Relaxed structures: RbO4Br

One point defect at a time was put into RbO4Br: O vacancy (site 1 of 3); Br vacancy; H interstitial. The perfect cell has 48 atoms. Its lattice was held, and the atoms relaxed.

RbO4Br (Pnma), relaxed in PBEsol:
{"group": "Pnma", "cell": {"a": 9.389, "b": 6.046, "c": 7.738}, "sites": [["Br", "4c", 0.0706, 0.25, 0.6853], ["O", "4c", 0.0816, 0.75, 0.4154], ["O", "4c", 0.2029, 0.25, 0.5485], ["O", "8d", 0.0821, 0.0307, 0.8086], ["Rb", "4c", 0.1789, 0.25, 0.16]]}

RbO4Br (Pnma), relaxed in r2SCAN:
{"group": "Pnma", "cell": {"a": 9.375, "b": 6.009, "c": 7.703}, "sites": [["Br", "4c", 0.0722, 0.25, 0.6857], ["O", "4c", 0.078, 0.75, 0.4178], ["O", "4c", 0.2055, 0.25, 0.5513], ["O", "8d", 0.0823, 0.0308, 0.8089], ["Rb", "4c", 0.1783, 0.25, 0.1606]]}

A neutral O vacancy (site 1 of 3) in RbO4Br (Pnma), 48-atom cell, relaxed in HSE06:
47
Lattice="0 6.1957 7.8599 0 -6.1957 7.8599 9.4866 -6.1957 0" pbc="T T T"
O 8.666 -6.394 1.487
Br 4.067 -1.458 1.52
O 3.987 -2.8 2.41
Br 8.882 -7.65 2.478
Rb 6.437 -4.647 2.74
O 0.799 -1.271 3.239
O 7.669 -7.715 3.529
O 8.534 -4.647 4.848
Rb 3.042 -1.604 5.287
Br 0.632 1.549 5.25
O 5.606 0.236 5.442
O 5.488 -5.956 5.503
O 5.488 -3.337 5.503
O 0.848 0.248 6.232
O 0.848 2.85 6.232
O 0.749 -3.34 6.262
Br 5.36 -4.647 6.435
Rb 7.851 -7.592 6.573
Rb 7.851 -1.701 6.573
O 3.91 1.549 6.944
O 3.921 -4.647 7.146
O 6.535 -4.647 7.528
O 6.492 1.549 7.545
O 2.868 -7.663 8.306
O 2.868 -1.631 8.306
O 5.487 -7.573 8.637
O 5.487 -1.72 8.637
Rb 1.649 -4.647 8.938
Rb 1.738 1.549 8.925
O 8.666 -9.095 9.347
Br 4.067 -1.64 9.38
O 8.891 -6.488 9.459
O 8.891 -2.805 9.459
Br 8.882 -7.84 10.337
O 3.987 -0.298 10.27
O 3.896 -6.374 10.35
O 3.896 -2.92 10.35
Rb 6.503 -4.647 10.519
O 0.799 -1.827 11.098
O 7.669 -7.774 11.389
O 1.785 1.549 12.093
O 8.655 -4.647 12.481
Rb 3.042 -1.493 13.146
Br 0.606 1.549 13.185
O 5.606 -3.334 13.302
O 0.749 0.242 14.122
Br 5.409 -4.647 14.221

A neutral O vacancy (site 1 of 3) in RbO4Br (Pnma), 48-atom cell, relaxed in PBEsol:
47
Lattice="0 6.0461 7.7382 0 -6.0461 7.7382 9.3892 -6.0461 0" pbc="T T T"
O 8.528 -6.194 1.401
Br 4.009 -1.41 1.507
Br 8.778 -7.443 2.431
O 3.934 -2.776 2.407
Rb 6.358 -4.535 2.711
O 0.812 -1.16 3.193
O 7.548 -7.517 3.498
O 8.415 -4.535 4.75
Rb 3.026 -1.561 5.198
Br 0.631 1.512 5.167
O 5.582 0.18 5.297
O 5.453 -5.861 5.39
O 5.453 -3.208 5.39
O 0.771 -3.209 6.213
O 0.851 0.192 6.166
O 0.851 2.831 6.166
Br 5.338 -4.535 6.341
Rb 7.778 -7.419 6.482
Rb 7.778 -1.65 6.482
O 3.815 1.512 6.763
O 3.889 -4.535 7.086
O 6.555 -4.535 7.424
O 6.422 1.512 7.453
O 2.786 -7.472 8.162
O 2.786 -1.597 8.162
O 5.447 -7.363 8.49
O 5.447 -1.706 8.49
Rb 1.622 -4.535 8.829
Rb 1.741 1.512 8.779
O 8.528 -8.921 9.139
Br 4.009 -1.613 9.245
O 8.811 -6.286 9.303
O 8.811 -2.784 9.303
O 3.934 -0.247 10.145
Br 8.778 -7.672 10.169
O 3.831 -6.164 10.237
O 3.831 -2.906 10.237
Rb 6.442 -4.535 10.348
O 0.812 -1.863 10.931
O 7.548 -7.598 11.236
O 1.808 1.512 11.885
O 8.54 -4.535 12.304
Rb 3.026 -1.462 12.936
O 5.582 -3.203 13.035
Br 0.618 1.512 13
Br 5.357 -4.535 13.961
O 0.771 0.186 13.951

A neutral O vacancy (site 1 of 3) in RbO4Br (Pnma), 48-atom cell, relaxed in r2SCAN:
47
Lattice="0 6.0087 7.7035 0 -6.0087 7.7035 9.3751 -6.0087 0" pbc="T T T"
O 2.73 -1.436 0.445
O 8.555 -6.171 1.434
Br 3.975 -1.426 1.486
Br 8.729 -7.449 2.426
O 3.916 -2.772 2.396
Rb 6.353 -4.507 2.669
O 0.755 -1.294 3.228
O 8.44 -4.507 4.712
Br 0.662 1.502 5.126
Rb 3.04 -1.572 5.174
O 5.553 0.181 5.3
O 5.468 -5.823 5.352
O 5.468 -3.19 5.352
O 0.878 0.193 6.121
O 0.878 2.811 6.121
O 0.76 -3.191 6.186
Br 5.349 -4.507 6.296
Rb 7.775 -7.384 6.452
Rb 7.775 -1.629 6.452
O 3.935 1.502 6.916
O 3.904 -4.507 7.031
O 6.55 -4.507 7.381
O 6.572 1.502 7.362
O 2.73 -1.569 8.149
O 5.382 -7.362 8.395
O 5.382 -1.651 8.395
Rb 1.621 -4.507 8.804
Rb 1.714 1.502 8.769
O 8.555 -8.85 9.137
O 8.729 -6.22 9.228
O 8.729 -2.793 9.228
Br 3.975 -1.579 9.19
Br 8.729 -7.572 10.13
O 3.916 -0.233 10.099
O 3.834 -6.14 10.169
O 3.834 -2.873 10.169
Rb 6.399 -4.507 10.308
O 0.755 -1.71 10.931
O 7.477 -7.519 11.157
O 7.477 -1.494 11.157
O 1.86 1.502 11.871
O 8.584 -4.507 12.189
Rb 3.04 -1.432 12.877
Br 0.639 1.502 12.939
O 5.553 -3.185 13.003
Br 5.407 -4.507 13.941
O 0.76 0.187 13.889

A neutral Br vacancy in RbO4Br (Pnma), 48-atom cell, spin-polarized, relaxed in HSE06 (doubtful: the result may have an error that comes from the set-up or the analysis):
47
Lattice="0 6.1957 7.8599 0 -6.1957 7.8599 9.4866 -6.1957 0" pbc="T T T"
O 2.837 -1.677 0.305
Br 4.03 -1.658 1.383
O 8.795 -6.375 1.595
O 3.86 -2.903 2.393
Br 8.823 -7.679 2.544
Rb 6.346 -4.647 2.584
O 0.796 -1.672 3.179
O 7.71 -7.497 3.689
O 2.646 1.549 4.276
O 1.408 1.549 4.416
Rb 2.973 -1.39 5.139
O 5.445 -5.956 5.442
O 5.445 -3.338 5.442
O 5.532 0.241 5.494
O 0.682 -3.337 6.293
Br 5.268 -4.647 6.368
O 0.197 0.922 6.552
O 0.197 2.176 6.552
Rb 7.759 -7.661 6.678
Rb 7.759 -1.632 6.678
O 3.812 -4.647 7.038
O 4.087 1.549 7.268
O 6.41 -4.647 7.499
O 2.837 -1.421 8.164
O 5.459 -7.952 8.521
O 5.459 -1.342 8.521
Rb 1.714 -4.647 9.035
Br 4.03 -1.44 9.243
Rb 1.529 1.549 9.232
O 8.795 -9.114 9.455
O 8.478 -6.518 9.503
O 8.478 -2.776 9.503
O 3.947 -6.489 10.098
O 3.947 -2.804 10.098
O 3.86 -0.195 10.253
Br 8.823 -7.81 10.404
Rb 6.318 -4.647 10.562
O 0.796 -1.426 11.038
O 7.71 -7.993 11.549
O 1.848 1.549 12.198
O 8.708 -4.647 12.398
Rb 2.973 -1.708 12.999
Br 0.603 1.549 13.212
O 5.532 -3.338 13.354
O 0.682 0.239 14.152
Br 5.458 -4.647 14.297
O 6.721 -4.647 15.294

A neutral Br vacancy in RbO4Br (Pnma), 48-atom cell, spin-polarized, relaxed in PBEsol (doubtful: the result may have an error that comes from the set-up or the analysis):
47
Lattice="0 6.0461 7.7382 0 -6.0461 7.7382 9.3892 -6.0461 0" pbc="T T T"
O 2.743 -1.659 0.277
Br 3.948 -1.63 1.378
O 8.665 -6.205 1.536
O 3.778 -2.894 2.404
Rb 6.255 -4.535 2.536
O 0.786 -1.703 3.119
O 7.561 -7.369 3.642
O 1.919 -4.535 4.288
O 1.596 1.512 4.259
Rb 2.93 -1.351 5.053
O 5.386 -5.862 5.321
O 5.386 -3.207 5.321
O 5.498 0.184 5.409
O 0.676 -3.207 6.232
Br 5.229 -4.535 6.267
O 0.266 0.879 6.377
O 0.266 2.144 6.377
Rb 7.665 -7.49 6.581
Rb 7.665 -1.579 6.581
O 3.774 -4.535 6.99
O 4.075 1.512 7.252
O 6.426 -4.535 7.378
O 2.743 -1.364 8.015
O 5.41 -7.76 8.403
O 5.41 -1.31 8.403
Rb 1.661 -4.535 8.905
Br 3.948 -1.393 9.117
Rb 1.478 1.512 9.11
O 8.665 -8.91 9.274
O 8.343 -6.278 9.282
O 8.343 -2.791 9.282
O 3.838 -6.296 9.994
O 3.838 -2.773 9.994
O 3.778 -0.129 10.142
Br 8.694 -7.574 10.22
Br 8.694 -1.495 10.22
Rb 6.188 -4.535 10.426
O 0.786 -1.32 10.858
O 7.561 -7.746 11.38
O 2.865 -4.535 12.021
O 8.635 -4.535 12.141
Rb 2.93 -1.672 12.791
Br 0.621 1.512 13.011
O 5.498 -3.207 13.147
O 0.676 0.184 13.971
Br 5.439 -4.535 14.105
O 6.751 -4.535 15.079

A neutral H interstitial in RbO4Br (Pnma), 48-atom cell, spin-polarized, relaxed in HSE06:
49
Lattice="0 6.1957 7.8599 0 -6.1957 7.8599 9.4866 -6.1957 0" pbc="T T T"
O 8.767 -6.443 1.507
O 4.004 -2.859 2.384
Br 8.973 -7.745 2.474
Rb 6.452 -4.593 2.703
O 1.051 -1.549 2.951
O 1.862 -4.6 4.359
O 1.862 1.502 4.359
O 8.72 -4.814 4.585
Rb 3.036 -1.549 5.15
Br 0.623 -4.57 5.383
Br 0.623 1.472 5.383
O 5.406 -5.925 5.55
O 5.483 -3.307 5.523
O 5.483 0.209 5.523
O 0.756 -3.281 6.345
O 0.756 0.184 6.345
O 0.657 2.805 6.29
Br 5.345 -4.605 6.473
Br 5.345 1.507 6.473
Rb 7.69 -7.745 6.599
Rb 7.766 -1.549 6.702
O 3.948 -4.552 7.257
O 3.948 1.454 7.257
O 6.575 -4.624 7.509
O 6.575 1.527 7.509
O 3.003 -7.745 8.195
O 2.953 -1.549 8.202
O 5.606 -7.745 8.635
O 5.527 -1.549 8.869
Rb 1.661 -4.723 9.147
Rb 1.661 1.625 9.147
Br 4.154 -7.745 9.316
O 8.707 -9.055 9.423
O 8.707 -6.435 9.423
O 8.767 -2.851 9.367
Br 4.001 -1.549 9.412
O 4.004 -6.435 10.244
O 3.802 -2.86 10.327
O 3.802 -0.238 10.327
Br 8.846 -7.745 10.354
Rb 6.452 -4.7 10.563
H 6.462 -1.549 10.552
O 0.795 -1.549 11.068
O 6.901 -1.549 11.425
O 7.668 -7.745 11.45
O 8.72 -4.479 12.444
Rb 2.958 -1.549 13.086
O 5.406 -3.368 13.41
O 0.657 0.293 14.15

A neutral H interstitial in RbO4Br (Pnma), 48-atom cell, spin-polarized, relaxed in PBEsol:
49
Lattice="0 6.0461 7.7382 0 -6.0461 7.7382 9.3892 -6.0461 0" pbc="T T T"
Br 4.073 -1.512 1.441
O 8.629 -6.239 1.482
O 3.934 -2.839 2.388
Br 8.853 -7.558 2.457
Rb 6.368 -4.51 2.68
O 1.071 -1.512 2.922
O 1.918 -4.498 4.296
O 1.918 1.475 4.296
O 8.637 -4.739 4.487
Rb 3.026 -1.512 5.082
Br 0.646 -4.452 5.316
Br 0.646 1.429 5.316
O 5.356 -5.828 5.428
O 5.45 -3.177 5.405
O 5.45 0.154 5.405
O 0.651 2.785 6.233
O 0.786 -3.153 6.302
O 0.786 0.13 6.302
Rb 7.602 -7.558 6.444
Br 5.312 -4.493 6.372
Br 5.312 1.47 6.372
Rb 7.677 -1.512 6.597
O 3.904 -4.429 7.185
O 3.904 1.406 7.185
O 6.577 -4.52 7.403
O 6.577 1.497 7.403
O 2.881 -7.558 8.067
O 2.843 -1.512 8.08
O 5.535 -7.558 8.464
O 5.474 -1.512 8.684
Rb 1.631 -4.592 9.014
Rb 1.631 1.569 9.014
O 8.579 -8.886 9.226
O 8.579 -6.229 9.226
O 8.629 -2.831 9.22
Br 3.94 -1.512 9.277
O 3.934 -6.23 10.127
Br 8.727 -7.558 10.17
O 3.761 -2.84 10.212
O 3.761 -0.183 10.212
H 6.401 -1.512 10.3
Rb 6.368 -4.559 10.419
O 0.803 -1.512 10.882
O 6.88 -1.512 11.172
O 7.539 -7.558 11.29
O 8.637 -4.33 12.226
Rb 2.93 -1.512 12.879
O 5.356 -3.241 13.166
O 0.651 0.238 13.971

A neutral H interstitial in RbO4Br (Pnma), 48-atom cell, spin-polarized, relaxed in r2SCAN:
49
Lattice="0 6.0087 7.7035 0 -6.0087 7.7035 9.3751 -6.0087 0" pbc="T T T"
Br 4.055 -1.502 1.443
O 8.608 -6.201 1.497
O 3.911 -2.821 2.382
Br 8.841 -7.511 2.467
Rb 6.344 -4.467 2.66
O 1.063 -1.502 2.91
O 1.941 -4.474 4.295
O 1.941 1.469 4.295
O 8.659 -4.699 4.446
Rb 3.033 -1.502 5.078
Br 0.662 -4.428 5.291
Br 0.662 1.424 5.291
O 5.337 -5.791 5.418
O 5.46 -3.16 5.372
O 5.46 0.155 5.372
O 0.659 2.768 6.205
Br 5.324 -4.457 6.345
O 0.784 -3.134 6.268
O 0.784 0.13 6.268
Br 5.324 1.453 6.345
Rb 7.607 -7.511 6.431
Rb 7.679 -1.502 6.574
O 3.94 -4.37 7.178
O 3.94 1.366 7.178
O 6.598 -4.492 7.349
O 6.598 1.488 7.349
O 2.88 -7.511 8.03
O 2.759 -1.502 8.075
O 5.514 -7.511 8.444
O 5.403 -1.502 8.541
Rb 1.624 -4.558 8.972
Rb 1.624 1.553 8.972
O 8.565 -8.829 9.178
O 8.565 -6.192 9.178
O 8.608 -2.812 9.2
Br 3.912 -1.502 9.205
Br 8.705 -7.511 10.118
O 3.911 -6.192 10.086
O 3.779 -2.821 10.145
O 3.779 -0.184 10.145
H 6.353 -1.502 10.273
Rb 6.344 -4.546 10.364
O 0.78 -1.502 10.84
O 7.517 -7.511 11.223
O 6.765 -1.502 11.16
O 8.659 -4.314 12.149
Rb 2.934 -1.502 12.807
O 5.337 -3.222 13.122
O 0.659 0.236 13.908
